Relaxed structures: C2/c Bi2Ti4O11(100) on F-43m GaP(100)

2 cells of Bi2Ti4O11(100) on 8 of GaP(100), with [010] along [01-1]; the film is strained by +2.9% and +1.1% in the plane and −1.1% along its normal. The learned potential PET-MAD placed the film on the substrate, for up to three pairs of terminations. DFT then relaxed up to 6 Å on each side of the interface, with the rest of the substrate held and the rest of the film rigid, and the same atoms of each slab alone.

The interface (24 Bi, 56 Ga, 132 O, 56 P and 48 Ti atoms), relaxed in r2SCAN+rVV10:
316
Lattice="0 7.6854 0 -15.3709 0 0 0 0 56" pbc="T T F"
Ga -13.449 1.923 6.763
Ga -5.764 1.923 6.763
Ga -9.606 5.766 6.763
Ga -1.921 5.766 6.763
P -9.603 0.254 6.894
P -1.918 0.254 6.894
P -9.602 3.591 6.894
P -1.916 3.591 6.894
P -13.446 4.096 6.894
P -5.761 4.096 6.894
P -13.444 7.434 6.894
P -5.759 7.434 6.894
Ga -15.368 3.841 8.342
Ga -11.523 3.842 8.341
Ga -7.683 3.841 8.342
Ga -3.838 3.842 8.341
Ga -15.366 7.685 8.341
Ga -11.525 7.684 8.342
Ga -7.681 7.685 8.341
Ga -3.84 7.684 8.342
P -15.364 1.92 9.726
P -11.53 1.92 9.725
P -7.679 1.92 9.726
P -3.845 1.92 9.725
P -11.521 5.762 9.726
P -7.687 5.763 9.725
P -3.836 5.762 9.726
P -0.002 5.763 9.725
Ga -13.445 1.921 11.081
Ga -9.605 1.922 11.073
Ga -5.759 1.921 11.081
Ga -1.92 1.922 11.073
Ga -13.448 5.765 11.073
Ga -9.602 5.763 11.081
Ga -5.763 5.765 11.073
Ga -1.917 5.763 11.081
P -13.45 0 12.434
P -9.607 0 12.434
P -5.764 0 12.434
P -1.921 0 12.434
P -13.45 3.843 12.434
P -9.607 3.843 12.434
P -5.764 3.843 12.434
P -1.921 3.843 12.434
Ga -11.528 0 13.793
Ga -7.685 0 13.793
Ga -3.843 0 13.793
Ga 0 0 13.793
Ga -11.528 3.843 13.793
Ga -7.685 3.843 13.793
Ga -3.843 3.843 13.793
Ga 0 3.843 13.793
P -11.528 1.921 15.151
P -7.685 1.921 15.151
P -3.843 1.921 15.151
P 0 1.921 15.151
P -11.528 5.764 15.151
P -7.685 5.764 15.151
P -3.843 5.764 15.151
P 0 5.764 15.151
Ga -13.45 1.921 16.51
Ga -9.607 1.921 16.51
Ga -5.764 1.921 16.51
Ga -1.921 1.921 16.51
Ga -13.45 5.764 16.51
Ga -9.607 5.764 16.51
Ga -5.764 5.764 16.51
Ga -1.921 5.764 16.51
P -13.45 0 17.868
P -9.607 0 17.868
P -5.764 0 17.868
P -1.921 0 17.868
P -13.45 3.843 17.868
P -9.607 3.843 17.868
P -5.764 3.843 17.868
P -1.921 3.843 17.868
Ga -11.522 0.015 19.227
Ga -0.003 0.008 19.224
Ga -7.682 3.84 19.24
Ga -3.846 3.838 19.237
Ga -11.523 3.856 19.231
Ga -0.001 3.851 19.218
Ga -3.85 7.684 19.23
Ga -7.686 7.684 19.252
P -11.501 1.937 20.585
P -7.698 1.929 20.609
P -3.862 1.912 20.605
P -0.011 1.936 20.582
P -11.493 5.784 20.578
P -7.693 5.751 20.605
P -3.868 5.766 20.597
P -0.003 5.768 20.586
Ga -13.43 1.929 21.908
Ga -13.411 5.873 21.908
Ga -9.617 1.864 22.024
Ga -5.787 1.908 22.003
Ga -1.933 1.909 21.967
Ga -9.607 5.821 22.019
Ga -5.788 5.762 22.005
Ga -1.942 5.79 21.951
P -13.525 0.058 23.325
P -13.259 3.899 23.32
P -9.294 0.002 23.406
P -9.899 3.852 23.444
P -2.249 3.85 23.408
P -1.631 7.68 23.435
P -5.55 3.832 23.461
Ga -0.087 3.906 23.458
P -6.002 7.677 23.479
Ga -3.817 7.675 23.622
Ga -7.731 3.82 23.672
Ga -11.386 7.589 24.237
O -11.729 5.939 25.181
O -11.713 1.056 25.739
Bi -13.61 2.336 25.978
Bi -13.888 6.321 25.994
O -14.866 0.633 26.616
O -14.902 4.319 26.57
Bi -10.736 5.115 26.814
O -9.115 2.442 26.922
O -9.195 6.58 26.937
Bi -10.705 1.154 27.589
O -12.341 2.654 27.732
O -12.394 6.272 27.694
O -7.394 4.531 28.14
O -7.354 0.669 28.206
Ti -7.864 2.632 28.233
Ti -7.872 6.475 28.245
O -15.003 6.346 28.326
Ti -15.289 0.595 28.439
Ti -15.317 4.411 28.373
O -15.025 2.498 28.465
O -5.961 2.607 29.031
O -5.97 6.434 29.046
O -13.594 0.586 29.288
O -1.494 0.575 29.345
O -1.524 4.457 29.3
O -13.695 4.435 29.374
Ti -5.822 0.666 29.523
Ti -5.818 4.509 29.516
Ti -13.354 2.55 29.592
O -9.018 2.566 29.588
Ti -13.328 6.349 29.557
O -8.991 6.422 29.609
O -4.109 0.696 30.245
O -4.122 4.537 30.248
O -11.661 2.394 30.334
O -11.671 6.283 30.345
Ti -2.38 0.617 30.929
Ti -2.372 4.465 30.9
O -6.737 0.671 31.032
O -6.755 4.501 31.015
O -14.301 2.48 31.145
Ti -10.034 2.552 31.139
O -14.346 6.396 31.096
Ti -10.032 6.391 31.135
O -2.091 2.553 31.313
O -2.102 6.386 31.331
O -9.784 0.622 31.438
O -9.79 4.465 31.438
O -0.693 0.63 32.198
O -0.665 4.467 32.169
O -8.327 2.545 32.294
O -8.324 6.387 32.298
Ti -8.061 0.557 32.362
Ti -0.386 2.588 32.363
Ti -8.061 4.399 32.362
Ti -0.386 6.43 32.363
Bi -12.71 1.01 32.849
Bi -5.027 2.197 32.843
Bi -12.71 4.853 32.849
Bi -5.027 6.04 32.843
O -3.511 0.605 32.912
O -11.191 2.604 32.919
O -3.511 4.448 32.912
O -11.191 6.446 32.919
O -6.473 0.704 33.611
O -14.159 2.513 33.611
O -6.473 4.547 33.611
O -14.159 6.356 33.611
O -8.948 0.58 34.155
O -1.265 2.618 34.154
O -8.948 4.422 34.155
O -1.265 6.46 34.154
O -11.915 0.685 34.846
O -4.236 2.53 34.841
O -11.915 4.528 34.846
O -4.236 6.372 34.841
Bi -2.717 0.279 34.909
Bi -10.404 2.939 34.923
Bi -2.717 4.121 34.909
Bi -10.404 6.782 34.923
Ti -7.367 0.731 35.402
Ti -15.041 2.537 35.402
Ti -7.367 4.574 35.402
Ti -15.041 6.38 35.402
O -14.75 0.637 35.511
O -7.069 2.582 35.511
O -14.75 4.479 35.511
O -7.069 6.425 35.511
O -5.625 0.665 36.367
O -13.305 2.566 36.368
O -5.625 4.508 36.367
O -13.305 6.409 36.368
O -8.721 0.625 36.703
Ti -13.067 0.672 36.709
Ti -5.379 2.59 36.704
O -1.025 2.564 36.703
Ti -13.067 4.515 36.709
O -8.721 4.468 36.703
Ti -5.379 6.433 36.704
O -1.025 6.407 36.703
O -11.353 0.53 37.484
O -3.662 2.659 37.476
O -11.353 4.373 37.484
O -3.662 6.502 37.476
O -13.991 0.643 38.269
Ti -9.647 0.623 38.267
Ti -1.959 2.54 38.261
O -6.299 2.58 38.268
O -13.991 4.485 38.269
Ti -9.647 4.466 38.267
O -6.299 6.423 38.268
Ti -1.959 6.383 38.261
O -1.711 0.638 38.598
O -9.394 2.539 38.602
O -1.711 4.481 38.598
O -9.394 6.382 38.602
O -7.948 0.625 39.462
O -0.267 2.571 39.464
O -7.948 4.467 39.462
O -0.267 6.414 39.464
Ti -15.352 0.666 39.568
Ti -7.656 2.478 39.567
Ti -15.352 4.509 39.568
Ti -7.656 6.321 39.567
Bi -4.622 0.276 40.048
Bi -4.622 4.119 40.048
O -10.786 0.682 40.124
O -3.106 2.527 40.118
Bi -12.305 2.931 40.055
O -10.786 4.525 40.124
O -3.106 6.37 40.118
Bi -12.305 6.774 40.055
O -13.754 0.592 40.816
O -6.068 2.625 40.817
O -13.754 4.434 40.816
O -6.068 6.468 40.817
O -0.86 0.696 41.359
O -8.543 2.501 41.36
O -0.86 4.539 41.359
O -8.543 6.344 41.36
O -3.83 0.608 42.046
O -3.83 4.451 42.046
Bi -9.999 1.018 42.128
Bi -2.312 2.2 42.114
O -11.51 2.607 42.051
Bi -9.999 4.861 42.128
Bi -2.312 6.043 42.114
O -11.51 6.45 42.051
Ti -14.636 0.616 42.607
Ti -6.962 2.652 42.607
Ti -14.636 4.459 42.607
Ti -6.962 6.495 42.607
O -6.664 0.661 42.717
O -14.345 2.558 42.716
O -6.664 4.503 42.717
O -14.345 6.401 42.716
O -5.228 2.58 43.535
O -5.228 6.423 43.535
O -12.995 0.644 43.722
O -12.995 4.487 43.722
Ti -4.982 0.646 43.839
O -0.723 0.652 43.833
Ti -4.982 4.489 43.839
O -0.723 4.494 43.833
O -8.295 2.558 43.939
O -8.295 6.401 43.939
Ti -12.707 2.571 44.156
Ti -12.707 6.414 44.156
O -3.356 0.76 44.637
O -3.356 4.603 44.637
O -10.942 2.531 44.773
O -10.942 6.374 44.773
O -6.013 0.646 45.377
Ti -1.649 0.626 45.369
Ti -9.219 2.573 45.448
O -6.013 4.489 45.377
Ti -1.649 4.469 45.369
Ti -9.219 6.416 45.448
O -13.569 2.572 45.722
O -1.44 2.562 45.677
O -13.569 6.415 45.722
O -1.44 6.405 45.677
O -9.067 0.646 45.94
O -9.067 4.489 45.94
O -0.039 0.644 46.532
O -0.039 4.487 46.532
Ti -7.138 0.613 46.744
Ti -15.178 2.546 46.671
Ti -7.138 4.455 46.744
Ti -15.178 6.388 46.671
O -7.634 2.571 46.806
O -7.634 6.413 46.806
O -2.772 0.579 47.232
O -2.772 4.422 47.232
Bi -4.297 2.203 47.407
Bi -4.297 6.046 47.407
O -5.826 0.72 48.024
O -5.826 4.562 48.024
O -0.319 2.599 48.417
O -0.319 6.442 48.417
Bi -1.802 0.233 49.091
Bi -1.802 4.076 49.091
O -3.224 2.465 49.208
O -3.224 6.308 49.208

The strained slab of C2/c Bi2Ti4O11(100) alone (24 Bi, 132 O and 48 Ti atoms), relaxed in r2SCAN+rVV10:
204
Lattice="0 7.6854 0 -15.3709 0 0 0 0 38.4" pbc="T T F"
O -11.783 0.762 7.499
O -11.784 4.606 7.5
Bi -13.202 2.997 7.578
Bi -13.201 6.84 7.579
O -14.675 0.619 8.264
O -14.677 4.46 8.263
O -9.23 2.499 8.691
O -9.23 6.342 8.692
Bi -10.738 1.025 9.313
Bi -10.738 4.868 9.314
O -12.265 2.641 9.445
O -12.265 6.484 9.446
O -7.383 0.649 9.874
Ti -7.881 2.606 9.945
O -7.383 4.492 9.874
Ti -7.881 6.449 9.945
Ti -15.202 0.67 10.01
Ti -15.202 4.513 10.01
O -14.974 2.574 10.155
O -14.974 6.417 10.153
O -5.966 2.574 10.741
O -5.966 6.417 10.741
O -1.453 0.645 10.948
O -1.453 4.488 10.948
O -13.576 0.657 11.009
O -13.576 4.5 11.008
Ti -5.813 0.648 11.228
Ti -5.813 4.491 11.228
Ti -13.368 2.596 11.316
O -8.977 2.571 11.338
Ti -13.368 6.438 11.316
O -8.977 6.413 11.338
O -4.086 0.682 11.902
O -4.086 4.525 11.902
O -11.641 2.455 12.023
O -11.641 6.297 12.023
Ti -2.32 0.645 12.515
Ti -2.319 4.488 12.515
O -6.733 0.659 12.738
O -6.733 4.502 12.738
O -14.274 2.569 12.865
Ti -10.036 2.568 12.861
O -14.274 6.41 12.864
Ti -10.036 6.41 12.861
O -2.045 2.572 12.971
O -2.045 6.415 12.971
O -9.791 0.638 13.154
O -9.791 4.481 13.154
O -0.654 0.652 13.868
O -0.654 4.495 13.869
O -8.325 2.559 14.019
O -8.325 6.402 14.019
Ti -8.065 0.576 14.075
Ti -0.389 2.607 14.076
Ti -8.065 4.418 14.075
Ti -0.389 6.449 14.076
O -3.515 0.624 14.626
Bi -12.713 1.029 14.563
Bi -5.031 2.216 14.556
O -11.195 2.622 14.632
O -3.515 4.467 14.626
Bi -12.713 4.872 14.563
Bi -5.031 6.059 14.556
O -11.195 6.465 14.632
O -6.477 0.723 15.325
O -14.163 2.532 15.324
O -6.477 4.566 15.325
O -14.163 6.374 15.324
O -8.952 0.599 15.868
O -1.268 2.637 15.867
O -8.952 4.441 15.868
O -1.268 6.479 15.867
Bi -2.72 0.297 16.622
O -11.918 0.704 16.559
O -4.239 2.548 16.554
Bi -10.407 2.958 16.636
Bi -2.72 4.14 16.622
O -11.918 4.547 16.559
O -4.239 6.391 16.554
Bi -10.407 6.801 16.636
Ti -7.37 0.75 17.115
Ti -15.045 2.556 17.115
Ti -7.37 4.593 17.115
Ti -15.045 6.399 17.115
O -14.754 0.655 17.224
O -7.072 2.601 17.225
O -14.754 4.498 17.224
O -7.072 6.444 17.225
O -5.629 0.684 18.08
O -13.309 2.585 18.081
O -5.629 4.527 18.08
O -13.309 6.428 18.081
O -8.724 0.644 18.417
Ti -13.07 0.691 18.422
Ti -5.383 2.609 18.417
O -1.029 2.583 18.416
Ti -13.07 4.534 18.422
O -8.724 4.487 18.417
O -1.029 6.426 18.416
Ti -5.383 6.451 18.417
O -11.357 0.549 19.197
O -3.665 2.678 19.189
O -11.357 4.391 19.197
O -3.665 6.52 19.189
Ti -9.65 0.642 19.98
O -13.994 0.661 19.982
O -6.302 2.599 19.982
Ti -1.962 2.559 19.974
O -13.994 4.504 19.982
Ti -9.65 4.485 19.98
O -6.302 6.442 19.982
Ti -1.962 6.402 19.974
O -1.715 0.657 20.311
O -9.397 2.558 20.316
O -1.715 4.5 20.311
O -9.397 6.401 20.316
O -7.951 0.643 21.175
O -0.271 2.59 21.177
O -7.951 4.486 21.175
O -0.271 6.433 21.177
Ti -15.355 0.685 21.281
Ti -7.66 2.497 21.28
Ti -15.355 4.528 21.281
Ti -7.66 6.34 21.28
Bi -4.626 0.295 21.761
O -10.79 0.701 21.837
O -3.11 2.546 21.831
Bi -12.309 2.95 21.768
Bi -4.626 4.138 21.761
O -10.79 4.544 21.837
O -3.11 6.388 21.831
Bi -12.309 6.793 21.768
O -13.758 0.61 22.529
O -6.072 2.644 22.53
O -13.758 4.453 22.529
O -6.072 6.487 22.53
O -0.863 0.715 23.073
O -8.547 2.52 23.073
O -0.863 4.558 23.073
O -8.547 6.363 23.073
O -3.834 0.627 23.759
Bi -10.002 1.037 23.841
Bi -2.315 2.219 23.828
O -11.513 2.626 23.765
O -3.834 4.47 23.759
Bi -10.002 4.88 23.841
Bi -2.315 6.062 23.828
O -11.513 6.468 23.765
Ti -14.64 0.635 24.32
Ti -6.965 2.671 24.32
Ti -14.64 4.478 24.32
Ti -6.965 6.514 24.32
O -6.667 0.679 24.43
O -14.348 2.577 24.43
O -6.667 4.522 24.43
O -14.348 6.42 24.43
O -5.232 2.599 25.248
O -5.232 6.442 25.248
O -12.998 0.663 25.435
O -12.998 4.505 25.435
O -0.727 0.67 25.546
O -0.727 4.513 25.546
Ti -4.986 0.665 25.552
Ti -4.986 4.507 25.552
O -8.298 2.577 25.652
O -8.298 6.42 25.652
Ti -12.71 2.59 25.869
Ti -12.71 6.433 25.869
O -3.36 0.779 26.35
O -3.36 4.621 26.35
O -10.945 2.55 26.486
O -10.945 6.393 26.486
Ti -1.653 0.645 27.082
O -6.016 0.665 27.09
O -6.016 4.508 27.09
Ti -1.653 4.488 27.082
Ti -9.222 2.592 27.162
Ti -9.222 6.435 27.162
O -13.572 2.591 27.436
O -1.444 2.581 27.39
O -13.572 6.434 27.436
O -1.444 6.423 27.39
O -9.071 0.665 27.654
O -9.071 4.508 27.654
O -0.043 0.663 28.245
O -0.043 4.506 28.245
Ti -15.181 2.564 28.384
Ti -15.181 6.407 28.384
Ti -7.141 0.631 28.457
O -7.637 2.59 28.519
Ti -7.141 4.474 28.457
O -7.637 6.432 28.519
O -2.775 0.598 28.946
O -2.775 4.441 28.946
Bi -4.301 2.222 29.121
Bi -4.301 6.065 29.121
O -5.829 0.738 29.737
O -5.829 4.581 29.737
O -0.322 2.618 30.13
O -0.322 6.461 30.13
Bi -1.806 0.252 30.804
Bi -1.806 4.095 30.804
O -3.227 2.484 30.921
O -3.227 6.327 30.921

The interface (24 Bi, 56 Ga, 132 O, 56 P and 48 Ti atoms), relaxed in r2SCAN+rVV10:
316
Lattice="0 7.6854 0 -15.3709 0 0 0 0 57.6" pbc="T T F"
P -9.604 3.831 6.783
P -1.919 3.831 6.783
P -13.447 7.674 6.783
P -5.761 7.674 6.783
Ga -11.996 -0.001 8.48
Ga -4.31 -0.001 8.48
Ga -11.062 3.841 8.476
Ga -8.153 3.842 8.48
Ga -3.376 3.841 8.476
Ga -0.467 3.842 8.48
Ga -14.904 7.684 8.476
Ga -7.219 7.684 8.476
P -15.369 1.92 9.758
P -11.528 1.922 9.758
P -7.683 1.92 9.758
P -3.843 1.922 9.758
P -11.526 5.763 9.758
P -7.686 5.765 9.758
P -3.841 5.763 9.758
P 0 5.765 9.758
Ga -13.448 1.947 11.138
Ga -9.606 1.894 11.136
Ga -5.763 1.947 11.138
Ga -1.92 1.894 11.136
Ga -13.448 5.737 11.136
Ga -5.763 5.737 11.136
Ga -9.606 5.79 11.138
Ga -1.92 5.79 11.138
P -13.45 3.842 12.507
P -9.608 3.842 12.48
P -5.765 3.842 12.507
P -1.922 3.842 12.48
P -13.451 7.684 12.48
P -9.608 7.685 12.507
P -5.765 7.684 12.48
P -1.922 7.685 12.507
Ga -11.528 0 13.846
Ga -7.685 0 13.846
Ga -3.843 0 13.846
Ga 0 0 13.846
Ga -11.528 3.843 13.846
Ga -7.685 3.843 13.846
Ga -3.843 3.843 13.846
Ga 0 3.843 13.846
P -11.528 1.921 15.205
P -7.685 1.921 15.205
P -3.843 1.921 15.205
P 0 1.921 15.205
P -11.528 5.764 15.205
P -7.685 5.764 15.205
P -3.843 5.764 15.205
P 0 5.764 15.205
Ga -13.45 1.921 16.563
Ga -9.607 1.921 16.563
Ga -5.764 1.921 16.563
Ga -1.921 1.921 16.563
Ga -13.45 5.764 16.563
Ga -9.607 5.764 16.563
Ga -5.764 5.764 16.563
Ga -1.921 5.764 16.563
P -13.45 0 17.922
P -9.607 0 17.922
P -5.764 0 17.922
P -1.921 0 17.922
P -13.45 3.843 17.922
P -9.607 3.843 17.922
P -5.764 3.843 17.922
P -1.921 3.843 17.922
Ga -11.528 0 19.28
Ga -7.685 0 19.28
Ga -3.843 0 19.28
Ga 0 0 19.28
Ga -11.528 3.843 19.28
Ga -7.685 3.843 19.28
Ga -3.843 3.843 19.28
Ga 0 3.843 19.28
P -11.586 1.913 20.609
P -7.622 1.922 20.622
P -3.863 1.934 20.649
P -11.549 5.768 20.626
P -7.711 5.755 20.635
P -15.307 1.92 20.683
P -15.369 5.776 20.651
P -3.84 5.763 20.66
Ga -9.611 1.878 21.818
Ga -1.917 1.938 21.946
Ga -9.641 5.67 21.991
Ga -5.794 5.746 21.99
Ga -13.453 5.8 22.017
Ga -1.9 5.776 22.027
Ga -5.743 2.005 22.086
Ga -13.388 1.943 22.153
P -9.572 0.009 23.208
P -9.803 3.672 23.227
P -1.866 0.06 23.372
P -2.016 3.817 23.365
P -5.684 7.671 23.358
P -5.952 3.931 23.508
P -13.399 3.97 23.46
P -13.242 7.612 23.534
Ga -7.683 0.423 24.46
Ga -0.032 3.474 24.545
Ga -15.255 0.453 24.594
Ga -3.951 4.344 24.671
Ga -3.767 7.264 24.686
Ga -8.116 3.768 24.817
Ga -11.126 7.385 24.916
Ga -11.493 3.637 24.996
P -9.887 5.346 25.757
P -7.448 1.931 26.123
P -3.221 5.766 26.235
P -15.317 1.987 26.26
O -11.419 0.454 26.549
Bi -12.671 2.275 27.25
O -9.935 5.678 27.307
Bi -12.498 6.149 27.825
Bi -9.164 1.274 28.069
O -10.419 2.953 28.25
O -13.738 0.107 28.396
O -13.734 4.324 28.351
O -7.589 6.006 28.701
O -7.715 2.639 28.869
Bi -9.405 4.743 29.239
O -11.245 6.056 29.516
O -6.053 0.461 30.061
O -5.979 4.276 30.138
Ti -6.532 6.216 30.1
Ti -14.017 0.318 30.213
O -13.616 2.237 30.15
Ti -6.504 2.384 30.204
Ti -14.008 4.169 30.164
O -13.8 6.084 30.376
O -4.624 6.218 30.946
O -4.625 2.352 30.993
O -12.334 0.345 31.134
O -12.337 4.142 31.111
O -0.194 0.42 31.176
O -0.182 4.095 31.156
Ti -4.524 0.407 31.426
Ti -4.515 4.277 31.44
Ti -12.101 6.104 31.447
O -7.785 6.127 31.399
Ti -12.158 2.265 31.514
O -7.674 2.34 31.534
O -2.803 0.442 32.13
O -10.391 2.251 32.056
O -2.774 4.306 32.11
O -10.412 5.976 32.179
Ti -1.061 4.204 32.734
Ti -1.079 0.373 32.761
O -5.465 0.402 32.923
O -5.436 4.277 32.948
O -13.03 2.257 33.023
Ti -8.789 2.298 32.968
O -13.045 6.096 33.005
Ti -8.765 6.137 32.952
O -0.781 6.135 33.149
O -0.806 2.291 33.2
O -8.541 0.371 33.292
O -8.533 4.213 33.312
O -14.762 0.375 34.062
O -14.756 4.206 34.059
O -7.078 6.138 34.147
Ti -6.813 0.298 34.243
Ti -14.508 2.329 34.244
O -7.073 2.293 34.178
Ti -6.813 4.141 34.243
Ti -14.508 6.172 34.244
Bi -11.462 0.752 34.731
Bi -3.779 1.939 34.724
Bi -11.462 4.594 34.731
Bi -3.779 5.782 34.724
O -2.263 0.347 34.794
O -9.943 2.345 34.8
O -2.263 4.19 34.794
O -9.943 6.188 34.8
O -5.225 0.446 35.493
O -12.911 2.255 35.493
O -5.225 4.288 35.493
O -12.911 6.097 35.493
O -7.7 0.321 36.036
O -0.017 2.36 36.036
O -7.7 4.164 36.036
O -0.017 6.202 36.036
O -10.667 0.427 36.728
O -2.987 2.271 36.722
O -10.667 4.27 36.728
O -2.987 6.114 36.722
Bi -1.469 0.02 36.791
Bi -9.155 2.681 36.804
Bi -1.469 3.863 36.791
Bi -9.155 6.524 36.804
Ti -6.119 0.473 37.283
Ti -13.793 2.279 37.284
Ti -6.119 4.315 37.283
Ti -13.793 6.122 37.284
O -13.502 0.378 37.393
O -5.821 2.324 37.393
O -13.502 4.221 37.393
O -5.821 6.166 37.393
O -4.377 0.407 38.249
O -12.057 2.308 38.249
O -4.377 4.25 38.249
O -12.057 6.151 38.249
Ti -11.819 0.414 38.59
O -7.473 0.367 38.585
O -15.148 2.306 38.584
Ti -4.131 2.332 38.586
O -7.473 4.21 38.585
Ti -11.819 4.256 38.59
O -15.148 6.149 38.584
Ti -4.131 6.174 38.586
O -10.105 0.272 39.365
O -2.413 2.401 39.358
O -10.105 4.114 39.365
O -2.413 6.243 39.358
Ti -8.399 0.365 40.148
O -5.05 2.322 40.15
Ti -0.71 2.282 40.142
Ti -8.399 4.208 40.148
Ti -0.71 6.125 40.142
O -5.05 6.164 40.15
O -12.742 0.384 40.15
O -12.742 4.227 40.15
O -0.463 0.38 40.48
O -8.146 2.281 40.484
O -0.463 4.223 40.48
O -8.146 6.123 40.484
O -6.699 0.366 41.344
O -14.39 2.313 41.346
O -6.699 4.209 41.344
O -14.39 6.155 41.346
Ti -14.104 0.408 41.45
Ti -6.408 2.22 41.449
Ti -14.104 4.251 41.45
Ti -6.408 6.062 41.449
Bi -3.374 0.018 41.93
Bi -11.057 2.673 41.936
Bi -3.374 3.86 41.93
Bi -11.057 6.516 41.936
O -9.538 0.424 42.005
O -1.858 2.268 41.999
O -9.538 4.267 42.005
O -1.858 6.111 41.999
O -12.506 0.333 42.698
O -4.82 2.367 42.698
O -12.506 4.176 42.698
O -4.82 6.21 42.698
O -14.983 0.438 43.241
O -7.295 2.243 43.241
O -14.983 4.281 43.241
O -7.295 6.086 43.241
O -2.582 0.35 43.927
O -10.262 2.348 43.933
O -2.582 4.193 43.927
O -10.262 6.191 43.933
Bi -8.75 0.76 44.01
Bi -1.064 1.942 43.996
Bi -8.75 4.602 44.01
Bi -1.064 5.784 43.996
Ti -13.388 0.358 44.489
Ti -5.713 2.394 44.489
Ti -13.388 4.2 44.489
Ti -5.713 6.237 44.489
O -5.416 0.402 44.598
O -13.097 2.3 44.598
O -5.416 4.245 44.598
O -13.097 6.142 44.598
O -3.98 2.322 45.417
O -3.98 6.165 45.417
O -11.747 0.386 45.604
O -11.747 4.228 45.604
O -14.846 0.393 45.714
Ti -3.734 0.388 45.72
O -14.846 4.236 45.714
Ti -3.734 4.23 45.72
O -7.046 2.3 45.82
O -7.046 6.143 45.82
Ti -11.459 2.313 46.037
Ti -11.459 6.156 46.037
O -2.108 0.502 46.518
O -2.108 4.344 46.518
O -9.694 2.273 46.654
O -9.694 6.116 46.654
O -4.765 0.388 47.258
Ti -0.401 0.368 47.251
Ti -7.97 2.315 47.33
O -4.765 4.23 47.258
Ti -0.401 4.21 47.251
Ti -7.97 6.158 47.33
O -12.32 2.314 47.604
O -0.192 2.304 47.558
O -0.192 6.146 47.558
O -12.32 6.156 47.604
O -7.819 0.388 47.822
O -7.819 4.23 47.822
O -14.162 0.386 48.414
O -14.162 4.229 48.414
Ti -5.889 0.354 48.625
Ti -13.93 2.287 48.552
Ti -5.889 4.197 48.625
Ti -13.93 6.13 48.552
O -6.386 2.312 48.687
O -6.386 6.155 48.687
O -1.523 0.321 49.114
O -1.523 4.164 49.114
Bi -3.049 1.945 49.289
Bi -3.049 5.788 49.289
O -4.577 0.461 49.906
O -4.577 4.304 49.906
O -14.441 2.341 50.298
O -14.441 6.184 50.298
Bi -0.554 3.818 50.973
Bi -0.554 7.66 50.973
O -1.976 2.207 51.09
O -1.976 6.05 51.09
